Relaxed structures from a DFT study of Al at the coincidence interface of Ir(111) with Ta-terminated WC-type TaN(0001)

They can include metastable forms and reference structures, such as a clean host or a free molecule. Learned potentials proposed many of the starting structures, and made any amorphous part.

A periodic cell (AlIr95N39Ta52), relaxed in r2SCAN with the first 42 atoms held:
187
Lattice="10.8748 0 0 -5.4374 9.4178 0 -5.4374 3.1393 24.319" pbc="T T T"
N 0.795 2.905 20.418
N 3.692 3.577 20.423
N -1.303 5.081 20.423
N 1.629 5.771 20.401
N -6.347 6.482 20.418
N -0.437 7.926 20.418
N 2.497 8.655 20.423
N -4.267 4.31 20.462
N -3.405 7.219 20.454
N -5.475 9.406 20.454
N -2.546 10.105 20.454
N 0.405 10.814 20.462
N -7.564 11.607 20.462
Ta 5.283 3.018 21.908
Ta -2.583 3.983 21.908
Ta 0.355 4.648 21.879
Ta 3.238 5.229 21.879
Ta -4.751 5.972 21.906
Ta -1.693 6.804 21.905
Ta 1.294 7.435 21.879
Ta -6.691 8.131 21.905
Ta -3.809 8.91 21.89
Ta -0.793 9.563 21.906
Ta -8.689 10.312 21.908
Ta -5.882 11.196 21.906
Ta -3.043 11.796 21.905
Ir 1.629 5.771 24.042
Ir 0.355 3.316 24.122
Ir 3.125 3.526 24.098
Ir -1.063 5.597 24.098
Ir -6.483 5.896 24.122
Ir -5.123 8.137 24.125
Ir 0.139 8.101 24.122
Ir -8.05 8.189 24.098
Ir -2.482 8.158 24.125
Ir -3.821 10.435 24.125
Ir -3.694 5.772 24.177
Ir -6.584 10.38 24.177
Ir -1.148 10.579 24.177
Ir -2.432 3.304 24.312
Ir -5.079 3.487 24.312
Ir -9.352 10.521 24.312
Ir 3.026 1.805 2.134
Ir 5.732 1.825 2.092
Ir 0.284 1.899 2.134
Ir 8.43 1.877 2.095
Ir -1.115 4.214 2.109
Ir 1.65 4.202 2.086
Ir 4.344 4.169 2.098
Ir 7.034 4.188 2.101
Ir 0.258 6.539 2.09
Ir 5.65 6.545 2.136
Ir -2.503 6.55 2.137
Ir 2.977 6.577 2.089
Ir -1.052 8.871 2.133
Ir 1.657 8.928 2.1
Ir 4.362 8.964 2.131
Ir -3.812 8.912 2.199
Ir 4.356 1.049 4.328
Ir -1.086 1.082 4.332
Ir 7.073 1.057 4.316
Ir -2.453 3.428 4.316
Ir 0.265 3.444 4.311
Ir 2.98 3.413 4.325
Ir 5.701 3.413 4.3
Ir -3.832 5.763 4.326
Ir -1.087 5.774 4.326
Ir 1.627 5.769 4.311
Ir 4.322 5.761 4.322
Ir -2.443 8.105 4.34
Ir 0.284 8.112 4.323
Ir 2.986 8.121 4.324
Ir 1.63 1.074 4.359
Ir -5.181 8.122 4.359
Ir -1.089 2.628 6.529
Ir 4.326 2.647 6.524
Ir 7.058 2.634 6.506
Ir -2.426 4.995 6.532
Ir 5.71 4.984 6.523
Ir -3.796 7.341 6.543
Ir -2.453 9.707 6.545
Ir 0.254 9.703 6.534
Ir 2.977 9.672 6.529
Ir 1.627 2.638 6.57
Ir 0.277 4.981 6.562
Ir 2.976 4.987 6.566
Ir -1.08 7.35 6.552
Ir 1.618 7.33 6.569
Ir 4.339 7.32 6.556
Ir -5.171 9.691 6.553
Ir 8.4 1.796 8.705
Ir 5.668 1.89 8.693
Ir 7.105 4.213 8.696
Ir 4.364 4.25 8.746
Ir -2.43 6.583 8.745
Ir 0.226 1.804 8.762
Al 2.934 1.872 8.786
Ir -1.058 4.164 8.752
Ir 1.643 4.195 8.799
Ir 0.252 6.55 8.798
Ir 2.976 6.565 8.795
Ir 5.744 6.56 8.77
Ir -3.823 8.908 8.753
Ir 1.57 8.909 8.758
Ir 4.345 8.881 8.75
Ir -1.128 8.96 8.766
Ir -2.431 3.32 10.872
Ir 5.757 3.494 10.872
Ir 1.501 10.495 10.896
Ir -3.698 5.741 11.002
Ir -2.457 8.186 11.05
Ir -6.632 10.39 11.019
Ir -1.176 10.616 11.005
Ir 0.338 3.349 11.058
Ir 3.085 3.556 11.102
Ir -1.045 5.629 11.079
Ir 4.359 5.875 11.063
Ir -5.138 8.103 11.065
Ir 0.166 8.098 11.076
Ir 2.834 8.151 11.074
Ir -3.87 10.443 11.07
Ir 1.622 5.777 11.187
Ta -0.436 1.769 13.287
Ta 2.415 2.365 13.292
Ta 5.299 3.023 13.289
Ta -2.58 3.981 13.282
Ta 0.349 4.65 13.323
Ta 3.244 5.226 13.326
Ta -4.739 5.978 13.288
Ta -1.696 6.808 13.286
Ta 1.304 7.447 13.327
Ta 4.186 8.137 13.291
Ta -3.812 8.91 13.287
Ta -0.774 9.574 13.274
Ta 2.18 10.323 13.291
N -2.116 2.188 14.736
N -4.26 4.32 14.737
N -3.402 7.223 14.734
N -5.471 9.407 14.735
N -2.541 10.104 14.734
N 0.408 10.813 14.741
N 0.801 2.903 14.777
N 3.702 3.577 14.774
N -1.3 5.083 14.772
N 1.632 5.773 14.797
N 4.533 6.484 14.778
N -0.437 7.934 14.773
N 2.5 8.66 14.777
Ta 2.471 2.384 16.164
Ta 5.396 3.104 16.16
Ta -2.559 3.849 16.158
Ta 0.373 4.571 16.176
Ta 3.302 5.283 16.177
Ta -4.655 6.01 16.162
Ta -1.722 6.741 16.162
Ta 1.22 7.464 16.177
Ta -6.729 8.193 16.165
Ta -3.805 8.912 16.155
Ta -0.868 9.628 16.159
Ta 2.062 10.366 16.162
Ta -5.894 11.098 16.162
N 0.795 2.873 17.597
N 3.726 3.584 17.598
N -4.233 4.318 17.598
N -1.312 5.052 17.597
N 1.631 5.772 17.599
N -6.316 6.497 17.598
N -3.396 7.22 17.595
N -0.462 7.946 17.596
N 2.478 8.68 17.599
N -5.476 9.402 17.596
N -2.547 10.111 17.595
N 0.384 10.838 17.598
N -7.57 11.578 17.598
Ta 5.393 3.103 19.037
Ta -2.563 3.848 19.037
Ta 0.37 4.571 19.021
Ta 3.299 5.281 19.022
Ta -4.656 6.009 19.033
Ta -1.724 6.74 19.029
Ta 1.219 7.463 19.021
Ta -6.73 8.192 19.03
Ta -3.808 8.911 19.032
Ta -0.87 9.627 19.032
Ta -8.815 10.365 19.037
Ta -5.897 11.097 19.032
Ta -2.969 11.801 19.029

A periodic cell (AlIr95N39Ta52), relaxed in r2SCAN with the first 42 atoms held:
187
Lattice="10.8748 0 0 -5.4374 9.4178 0 -5.4374 3.1393 24.319" pbc="T T T"
N 0.795 2.905 20.418
N 3.692 3.577 20.423
N -1.303 5.081 20.423
N 1.629 5.771 20.401
N -6.347 6.482 20.418
N -0.437 7.926 20.418
N 2.497 8.655 20.423
N -4.267 4.31 20.462
N -3.405 7.219 20.454
N -5.475 9.406 20.454
N -2.546 10.105 20.454
N 0.405 10.814 20.462
N -7.564 11.607 20.462
Ta 5.283 3.018 21.908
Ta -2.583 3.983 21.908
Ta 0.355 4.648 21.879
Ta 3.238 5.229 21.879
Ta -4.751 5.972 21.906
Ta -1.693 6.804 21.905
Ta 1.294 7.435 21.879
Ta -6.691 8.131 21.905
Ta -3.809 8.91 21.89
Ta -0.793 9.563 21.906
Ta -8.689 10.312 21.908
Ta -5.882 11.196 21.906
Ta -3.043 11.796 21.905
Ir 1.629 5.771 24.042
Ir 0.355 3.316 24.122
Ir 3.125 3.526 24.098
Ir -1.063 5.597 24.098
Ir -6.483 5.896 24.122
Ir -5.123 8.137 24.125
Ir 0.139 8.101 24.122
Ir -8.05 8.189 24.098
Ir -2.482 8.158 24.125
Ir -3.821 10.435 24.125
Ir -3.694 5.772 24.177
Ir -6.584 10.38 24.177
Ir -1.148 10.579 24.177
Ir -2.432 3.304 24.312
Ir -5.079 3.487 24.312
Ir -9.352 10.521 24.312
Ir 3.026 1.806 2.127
Ir 5.729 1.824 2.102
Ir 0.287 1.903 2.132
Ir 8.434 1.877 2.102
Ir -1.116 4.22 2.101
Ir 1.651 4.201 2.088
Ir 4.345 4.169 2.1
Ir 7.037 4.194 2.102
Ir -2.502 6.544 2.128
Ir 0.258 6.538 2.088
Ir 5.651 6.543 2.133
Ir 2.979 6.575 2.087
Ir -1.05 8.868 2.133
Ir 1.659 8.924 2.1
Ir 4.364 8.963 2.127
Ir -3.808 8.91 2.202
Ir -1.091 1.09 4.315
Ir 4.372 1.051 4.315
Ir 7.079 1.056 4.313
Ir -2.451 3.431 4.312
Ir 0.274 3.439 4.322
Ir 2.983 3.415 4.325
Ir 5.695 3.409 4.312
Ir -3.831 5.756 4.315
Ir -1.088 5.778 4.324
Ir 1.629 5.771 4.308
Ir 4.326 5.764 4.322
Ir 0.287 8.111 4.322
Ir 2.993 8.121 4.325
Ir 1.63 1.071 4.355
Ir -5.175 8.122 4.355
Ir -2.443 8.12 4.355
Ir -1.092 2.622 6.527
Ir 4.329 2.642 6.522
Ir 7.067 2.632 6.512
Ir -2.43 4.998 6.523
Ir 5.718 4.99 6.527
Ir -3.798 7.345 6.549
Ir -5.169 9.685 6.548
Ir -2.458 9.703 6.55
Ir 0.261 9.703 6.526
Ir 2.989 9.675 6.522
Ir 1.615 2.641 6.555
Ir 0.276 4.989 6.564
Ir 2.983 4.992 6.564
Ir -1.076 7.35 6.555
Ir 1.628 7.335 6.564
Ir 4.349 7.325 6.554
Ir 8.421 1.794 8.697
Ir 2.955 1.855 8.745
Ir 5.664 1.879 8.697
Ir 7.115 4.225 8.697
Ir -2.426 6.583 8.745
Ir 4.359 8.877 8.745
Ir 0.252 1.815 8.761
Ir -1.064 4.176 8.751
Ir 1.636 4.192 8.795
Ir 4.358 4.237 8.75
Ir 0.258 6.556 8.795
Ir 2.994 6.567 8.795
Ir 5.743 6.556 8.762
Al -3.808 8.911 8.806
Ir -1.107 8.944 8.763
Ir 1.593 8.902 8.751
Ir -2.417 3.325 10.871
Ir 5.769 3.492 10.871
Ir 1.535 10.498 10.87
Ir -3.696 5.748 11.001
Ir -6.602 10.395 10.998
Ir -1.126 10.588 10.999
Ir 0.334 3.361 11.063
Ir 3.077 3.52 11.085
Ir -1.045 5.644 11.085
Ir 4.365 5.857 11.065
Ir -5.153 8.113 11.066
Ir -2.444 8.145 11.066
Ir 0.188 8.099 11.065
Ir 2.854 8.152 11.087
Ir -3.827 10.476 11.067
Ir 1.63 5.771 11.177
Ta -0.455 1.775 13.287
Ta 2.394 2.377 13.293
Ta 5.298 3.018 13.286
Ta -2.591 3.974 13.285
Ta 0.347 4.65 13.326
Ta 3.241 5.223 13.326
Ta -4.742 5.967 13.287
Ta -1.693 6.808 13.293
Ta 1.297 7.442 13.326
Ta 4.187 8.131 13.293
Ta -3.809 8.912 13.277
Ta -0.791 9.576 13.288
Ta 2.181 10.325 13.285
N -2.122 2.187 14.741
N -4.266 4.316 14.741
N -3.406 7.221 14.733
N -5.473 9.406 14.733
N -2.547 10.104 14.733
N 0.4 10.812 14.742
N 0.794 2.904 14.778
N 3.694 3.574 14.774
N -1.307 5.082 14.775
N 1.629 5.771 14.799
N 4.528 6.481 14.778
N -0.437 7.928 14.778
N 2.499 8.659 14.775
Ta 2.467 2.382 16.165
Ta 5.391 3.103 16.161
Ta -2.564 3.847 16.16
Ta 0.369 4.571 16.178
Ta 3.299 5.28 16.178
Ta -4.658 6.009 16.162
Ta -1.726 6.74 16.165
Ta 1.219 7.463 16.178
Ta -6.73 8.192 16.165
Ta -3.809 8.91 16.152
Ta -0.871 9.626 16.162
Ta 2.058 10.364 16.161
Ta -5.897 11.097 16.162
N 0.793 2.872 17.598
N 3.724 3.582 17.599
N -4.236 4.317 17.599
N -1.314 5.051 17.599
N 1.629 5.771 17.599
N -6.318 6.496 17.598
N -3.399 7.219 17.595
N -0.464 7.944 17.598
N 2.477 8.68 17.599
N -5.478 9.401 17.595
N -2.549 10.11 17.596
N 0.382 10.837 17.599
N -7.573 11.577 17.598
Ta 5.391 3.102 19.037
Ta -2.564 3.847 19.037
Ta 0.369 4.57 19.022
Ta 3.298 5.281 19.022
Ta -4.658 6.008 19.033
Ta -1.726 6.739 19.03
Ta 1.218 7.462 19.022
Ta -6.731 8.192 19.03
Ta -3.809 8.91 19.032
Ta -0.871 9.626 19.033
Ta -8.816 10.364 19.037
Ta -5.898 11.097 19.033
Ta -2.97 11.8 19.03

A periodic cell (AlIr95N39Ta52), relaxed in r2SCAN with the first 42 atoms held:
187
Lattice="10.8748 0 0 -5.4374 9.4178 0 -5.4374 3.1393 24.319" pbc="T T T"
N 0.795 2.905 20.418
N 3.692 3.577 20.423
N -1.303 5.081 20.423
N 1.629 5.771 20.401
N -6.347 6.482 20.418
N -0.437 7.926 20.418
N 2.497 8.655 20.423
N -4.267 4.31 20.462
N -3.405 7.219 20.454
N -5.475 9.406 20.454
N -2.546 10.105 20.454
N 0.405 10.814 20.462
N -7.564 11.607 20.462
Ta 5.283 3.018 21.908
Ta -2.583 3.983 21.908
Ta 0.355 4.648 21.879
Ta 3.238 5.229 21.879
Ta -4.751 5.972 21.906
Ta -1.693 6.804 21.905
Ta 1.294 7.435 21.879
Ta -6.691 8.131 21.905
Ta -3.809 8.91 21.89
Ta -0.793 9.563 21.906
Ta -8.689 10.312 21.908
Ta -5.882 11.196 21.906
Ta -3.043 11.796 21.905
Ir 1.629 5.771 24.042
Ir 0.355 3.316 24.122
Ir 3.125 3.526 24.098
Ir -1.063 5.597 24.098
Ir -6.483 5.896 24.122
Ir -5.123 8.137 24.125
Ir 0.139 8.101 24.122
Ir -8.05 8.189 24.098
Ir -2.482 8.158 24.125
Ir -3.821 10.435 24.125
Ir -3.694 5.772 24.177
Ir -6.584 10.38 24.177
Ir -1.148 10.579 24.177
Ir -2.432 3.304 24.312
Ir -5.079 3.487 24.312
Ir -9.352 10.521 24.312
Ir 3.025 1.805 2.128
Ir 5.729 1.822 2.095
Ir 0.279 1.904 2.139
Ir 8.424 1.878 2.095
Ir -1.123 4.215 2.098
Ir 1.649 4.198 2.085
Ir 4.345 4.164 2.099
Ir 7.033 4.186 2.095
Ir -2.506 6.538 2.128
Ir 0.253 6.535 2.091
Ir 5.651 6.539 2.135
Ir 2.975 6.574 2.086
Ir -1.054 8.867 2.134
Ir 1.654 8.926 2.097
Ir 4.355 8.958 2.136
Ir -3.803 8.901 2.203
Ir 4.358 1.042 4.329
Ir -1.09 1.08 4.329
Ir 7.072 1.051 4.314
Ir -2.455 3.429 4.314
Ir 0.27 3.431 4.311
Ir 2.977 3.415 4.324
Ir 5.692 3.405 4.312
Ir -3.832 5.761 4.33
Ir -1.088 5.774 4.326
Ir 1.622 5.768 4.309
Ir 4.318 5.758 4.32
Ir -2.453 8.117 4.344
Ir 0.283 8.103 4.322
Ir 2.992 8.123 4.313
Ir 1.623 1.071 4.353
Ir -5.184 8.116 4.355
Ir -1.095 2.623 6.526
Ir 1.601 2.645 6.547
Ir 4.319 2.644 6.526
Ir 7.062 2.625 6.508
Ir -2.422 4.994 6.533
Ir 5.704 4.985 6.53
Ir -3.799 7.336 6.543
Ir 4.329 7.319 6.546
Ir -2.462 9.695 6.54
Ir 0.257 9.685 6.532
Ir 2.975 9.659 6.523
Ir 0.269 4.994 6.568
Ir 2.963 4.992 6.565
Ir -1.07 7.339 6.559
Ir 1.613 7.326 6.562
Ir -5.185 9.684 6.551
Ir 8.401 1.788 8.704
Ir 2.951 1.85 8.743
Ir 5.661 1.873 8.697
Ir 4.347 4.237 8.747
Ir 7.111 4.211 8.699
Ir -2.434 6.565 8.742
Ir -3.814 8.899 8.747
Ir 1.577 8.895 8.749
Ir 4.334 8.867 8.743
Ir 0.242 1.81 8.766
Ir -1.078 4.16 8.755
Ir 1.634 4.184 8.793
Ir 2.977 6.555 8.79
Ir 5.739 6.552 8.767
Ir -1.131 8.953 8.765
Al 0.254 6.53 8.866
Ir -2.44 3.304 10.883
Ir 5.756 3.48 10.861
Ir 1.507 10.486 10.889
Ir -3.698 5.722 11.013
Ir -5.138 8.091 11.049
Ir -6.622 10.38 11.003
Ir -1.137 10.588 11.002
Ir 0.325 3.352 11.06
Ir 3.074 3.525 11.086
Ir -1.074 5.589 11.138
Ir 4.359 5.852 11.064
Ir -2.452 8.15 11.053
Ir 0.159 8.105 11.067
Ir 2.821 8.137 11.081
Ir -3.854 10.453 11.052
Ir 1.635 5.754 11.187
Ta -0.445 1.772 13.284
Ta 2.406 2.369 13.292
Ta 5.303 3.027 13.283
Ta -2.573 3.989 13.286
Ta 0.35 4.651 13.332
Ta 3.244 5.22 13.327
Ta -4.744 5.98 13.287
Ta -1.688 6.831 13.3
Ta 1.3 7.439 13.325
Ta 4.186 8.142 13.286
Ta -3.805 8.913 13.281
Ta -0.781 9.579 13.288
Ta 2.189 10.324 13.288
N -2.115 2.191 14.739
N -4.259 4.322 14.736
N -3.404 7.224 14.735
N -5.47 9.408 14.732
N -2.541 10.106 14.734
N 0.405 10.818 14.739
N 0.8 2.901 14.778
N 3.7 3.576 14.774
N -1.299 5.085 14.777
N 1.631 5.773 14.8
N 4.531 6.486 14.777
N -0.432 7.933 14.783
N 2.5 8.661 14.774
Ta 2.471 2.384 16.165
Ta 5.396 3.106 16.16
Ta -2.559 3.85 16.16
Ta 0.373 4.571 16.179
Ta 3.302 5.283 16.178
Ta -4.655 6.011 16.162
Ta -1.722 6.742 16.168
Ta 1.222 7.465 16.178
Ta -6.729 8.194 16.163
Ta -3.806 8.912 16.154
Ta -0.867 9.63 16.163
Ta 2.062 10.367 16.161
Ta -5.894 11.098 16.161
N 0.796 2.873 17.598
N 3.727 3.584 17.599
N -4.233 4.319 17.598
N -1.312 5.053 17.599
N 1.631 5.772 17.6
N -6.316 6.498 17.598
N -3.397 7.221 17.596
N -0.461 7.946 17.6
N 2.479 8.681 17.599
N -5.476 9.402 17.595
N -2.547 10.112 17.596
N 0.385 10.839 17.599
N -7.57 11.578 17.598
Ta 5.393 3.103 19.037
Ta -2.563 3.848 19.037
Ta 0.37 4.571 19.022
Ta 3.3 5.282 19.022
Ta -4.656 6.009 19.033
Ta -1.724 6.74 19.031
Ta 1.22 7.463 19.022
Ta -6.73 8.193 19.03
Ta -3.808 8.911 19.032
Ta -0.87 9.627 19.033
Ta -8.815 10.365 19.037
Ta -5.897 11.097 19.032
Ta -2.969 11.801 19.03

A periodic cell (AlIr95N39Ta52), relaxed in r2SCAN with the first 42 atoms held:
187
Lattice="10.8748 0 0 -5.4374 9.4178 0 -5.4374 3.1393 24.319" pbc="T T T"
N 0.795 2.905 20.418
N 3.692 3.577 20.423
N -1.303 5.081 20.423
N 1.629 5.771 20.401
N -6.347 6.482 20.418
N -0.437 7.926 20.418
N 2.497 8.655 20.423
N -4.267 4.31 20.462
N -3.405 7.219 20.454
N -5.475 9.406 20.454
N -2.546 10.105 20.454
N 0.405 10.814 20.462
N -7.564 11.607 20.462
Ta 5.283 3.018 21.908
Ta -2.583 3.983 21.908
Ta 0.355 4.648 21.879
Ta 3.238 5.229 21.879
Ta -4.751 5.972 21.906
Ta -1.693 6.804 21.905
Ta 1.294 7.435 21.879
Ta -6.691 8.131 21.905
Ta -3.809 8.91 21.89
Ta -0.793 9.563 21.906
Ta -8.689 10.312 21.908
Ta -5.882 11.196 21.906
Ta -3.043 11.796 21.905
Ir 1.629 5.771 24.042
Ir 0.355 3.316 24.122
Ir 3.125 3.526 24.098
Ir -1.063 5.597 24.098
Ir -6.483 5.896 24.122
Ir -5.123 8.137 24.125
Ir 0.139 8.101 24.122
Ir -8.05 8.189 24.098
Ir -2.482 8.158 24.125
Ir -3.821 10.435 24.125
Ir -3.694 5.772 24.177
Ir -6.584 10.38 24.177
Ir -1.148 10.579 24.177
Ir -2.432 3.304 24.312
Ir -5.079 3.487 24.312
Ir -9.352 10.521 24.312
Ir 3.032 1.812 2.127
Ir 5.734 1.833 2.093
Ir 0.293 1.899 2.142
Ir 8.433 1.883 2.102
Ir -1.116 4.227 2.105
Ir 1.656 4.207 2.088
Ir 4.35 4.174 2.101
Ir 7.036 4.197 2.096
Ir -2.502 6.547 2.128
Ir 0.261 6.544 2.086
Ir 5.656 6.549 2.137
Ir 2.982 6.58 2.089
Ir -1.049 8.876 2.139
Ir 1.662 8.933 2.097
Ir 4.367 8.967 2.13
Ir -3.805 8.914 2.199
Ir -1.08 1.089 4.33
Ir 1.629 1.091 4.343
Ir 4.367 1.054 4.33
Ir 7.09 1.071 4.301
Ir -2.447 3.439 4.314
Ir 0.278 3.449 4.321
Ir 2.989 3.424 4.326
Ir 5.699 3.415 4.315
Ir -3.824 5.775 4.332
Ir -1.082 5.776 4.311
Ir 1.632 5.781 4.309
Ir 4.331 5.772 4.321
Ir 0.291 8.121 4.321
Ir 2.993 8.13 4.324
Ir -5.172 8.13 4.358
Ir -2.432 8.128 4.357
Ir -1.085 2.637 6.534
Ir 7.072 2.637 6.504
Ir 1.622 2.651 6.549
Ir 4.333 2.656 6.533
Ir -2.414 5.008 6.522
Ir 5.719 4.999 6.534
Ir -5.161 9.701 6.546
Ir 0.269 9.71 6.531
Ir 2.985 9.686 6.524
Ir 0.282 5 6.555
Ir 2.986 5.006 6.566
Ir 1.628 7.35 6.564
Ir 4.349 7.337 6.558
Ir -3.782 7.354 6.554
Ir -1.062 7.362 6.551
Ir -2.433 9.712 6.559
Ir 8.414 1.81 8.697
Ir 2.97 1.883 8.748
Ir 5.675 1.904 8.7
Ir -1.051 4.191 8.744
Ir 7.124 4.233 8.701
Ir -2.411 6.583 8.739
Ir 4.362 8.894 8.748
Ir 0.266 1.817 8.768
Ir 1.649 4.215 8.796
Ir 4.364 4.253 8.755
Ir -5.106 6.577 8.779
Ir 0.275 6.552 8.789
Ir 2.989 6.586 8.797
Ir -3.79 8.92 8.75
Ir 1.584 8.917 8.754
Al -1.094 8.964 8.799
Ir -2.412 3.349 10.866
Ir 5.782 3.532 10.889
Ir 1.527 10.524 10.876
Ir 0.339 3.381 11.045
Ir -3.681 5.775 11.018
Ir -6.608 10.414 10.993
Ir -1.116 10.656 11.04
Ir 3.087 3.559 11.096
Ir -1.031 5.677 11.064
Ir 4.367 5.894 11.066
Ir -5.124 8.126 11.067
Ir 0.186 8.135 11.057
Ir -2.436 8.214 11.08
Ir 2.844 8.172 11.09
Ir -3.834 10.486 11.056
Ir 1.635 5.797 11.187
Ta -0.449 1.767 13.283
Ta 2.392 2.371 13.293
Ta 5.28 3.01 13.286
Ta -2.595 3.96 13.286
Ta 0.342 4.645 13.322
Ta 3.239 5.223 13.328
Ta -4.747 5.961 13.29
Ta -1.706 6.78 13.297
Ta 1.293 7.438 13.32
Ta 4.184 8.129 13.293
Ta -3.814 8.897 13.283
Ta -0.808 9.551 13.288
Ta 2.179 10.306 13.281
N -2.126 2.177 14.735
N -4.27 4.308 14.74
N -3.414 7.213 14.736
N -5.477 9.402 14.735
N -2.549 10.098 14.733
N 0.391 10.802 14.735
N 0.79 2.898 14.777
N 3.692 3.573 14.776
N -1.31 5.072 14.774
N 1.624 5.769 14.795
N 4.526 6.479 14.781
N -0.448 7.919 14.78
N 2.491 8.649 14.774
Ta 2.464 2.379 16.164
Ta 5.388 3.097 16.16
Ta -2.568 3.84 16.16
Ta 0.367 4.565 16.177
Ta 3.296 5.277 16.179
Ta -4.662 6.003 16.164
Ta -1.73 6.733 16.166
Ta 1.213 7.458 16.177
Ta -6.734 8.187 16.165
Ta -3.813 8.906 16.155
Ta -0.876 9.621 16.162
Ta 2.054 10.358 16.158
Ta -5.901 11.092 16.161
N 0.79 2.869 17.597
N 3.721 3.579 17.599
N -4.238 4.313 17.599
N -1.317 5.047 17.598
N 1.626 5.768 17.599
N -6.32 6.494 17.599
N -3.402 7.216 17.596
N -0.467 7.94 17.598
N 2.474 8.676 17.598
N -5.481 9.398 17.596
N -2.552 10.107 17.595
N 0.38 10.833 17.597
N -7.576 11.573 17.597
Ta 5.39 3.1 19.037
Ta -2.566 3.845 19.037
Ta 0.368 4.568 19.021
Ta 3.297 5.279 19.022
Ta -4.659 6.006 19.033
Ta -1.727 6.737 19.03
Ta 1.217 7.461 19.022
Ta -6.732 8.19 19.03
Ta -3.81 8.909 19.033
Ta -0.872 9.625 19.032
Ta -8.818 10.362 19.036
Ta -5.899 11.095 19.032
Ta -2.971 11.799 19.03
